Relaxed structures: Im-3m Na(110) on Fd-3m Ge(100)

4 cells of Na(110) on 3 of Ge(100), with [001] along [011]; the film is strained by +1.4% and −4.4% in the plane and +2.4% along its normal. The learned potential PET-MAD placed the film on the substrate, for up to three pairs of terminations. DFT then relaxed up to 6 Å on each side of the interface, with the rest of the substrate held and the rest of the film rigid, and the same atoms of each slab alone.

The interface (Ge48H6Na16), relaxed in r2SCAN+rVV10:
70
Lattice="4.0008 0 0 0 12.0024 0 0 0 48" pbc="T T F"
H 1.194 2.016 7.36
H 2.812 2.007 7.365
H 1.194 6.016 7.36
H 2.812 6.008 7.365
H 1.194 10.017 7.36
H 2.812 10.009 7.365
Ge 0.005 2.009 8.304
Ge 0.005 6.01 8.304
Ge 0.005 10.011 8.304
Ge 0.003 0.008 9.682
Ge 0.003 4.009 9.682
Ge 0.003 8.01 9.682
Ge 2.004 0.005 11.091
Ge 2.004 4.005 11.091
Ge 2.004 8.006 11.091
Ge 2.001 2.004 12.512
Ge 2.001 6.005 12.512
Ge 2.001 10.006 12.512
Ge 0 2 13.928
Ge 0 6.001 13.928
Ge 0 10.002 13.928
Ge 0 0 15.343
Ge 0 4.001 15.343
Ge 0 8.002 15.343
Ge 2 0 16.757
Ge 2 4.001 16.757
Ge 2 8.002 16.757
Ge 2 2 18.172
Ge 2 6.001 18.172
Ge 2 10.002 18.172
Ge 0 2 19.586
Ge 0 6.001 19.586
Ge 0 10.002 19.586
Ge 0 0 21.001
Ge 0 4.001 21.001
Ge 0 8.002 21.001
Ge 2 0 22.415
Ge 2 4.001 22.415
Ge 2 8.002 22.415
Ge 2 2 23.83
Ge 2 6.001 23.83
Ge 2 10.002 23.83
Ge 0 1.997 25.244
Ge 0 6.001 25.247
Ge 0 9.992 25.247
Ge 0.001 4.002 26.656
Ge 0 7.996 26.679
Ge 4 11.992 26.653
Ge 2 0.006 28.092
Ge 2.001 3.982 28.096
Ge 2.001 7.987 28.138
Ge 2.001 1.992 29.571
Ge 2.005 5.946 29.625
Ge 1.998 10.037 29.607
Na 0.001 7.966 30.588
Na 3.998 0.154 30.831
Na 0.006 3.853 30.81
Na 1.925 9.887 32.686
Na 2.112 6.029 32.889
Na 2.501 0.44 34.782
Na 0.339 3.579 34.77
Na 0.087 8.18 34.956
Na 2.318 2.95 37.802
Na 0.318 5.951 37.802
Na 2.318 8.951 37.802
Na 0.318 11.952 37.802
Na 0.32 2.957 40.766
Na 2.321 5.958 40.766
Na 0.32 8.959 40.766
Na 2.321 11.959 40.766

The strained slab of Im-3m Na(110) alone (Na16), relaxed in r2SCAN+rVV10:
16
Lattice="4.0008 0 0 0 12.0024 0 0 0 22.4" pbc="T T F"
Na 0.351 5.953 6.742
Na 0.348 11.953 6.739
Na 2.351 2.95 6.771
Na 2.354 8.958 6.765
Na 0.337 2.957 9.724
Na 2.347 5.961 9.698
Na 0.356 8.955 9.718
Na 2.34 11.954 9.701
Na 2.349 2.964 12.697
Na 0.349 5.965 12.697
Na 2.349 8.965 12.697
Na 0.349 11.966 12.697
Na 0.351 2.971 15.661
Na 2.352 5.972 15.661
Na 0.351 8.972 15.661
Na 2.352 11.973 15.661
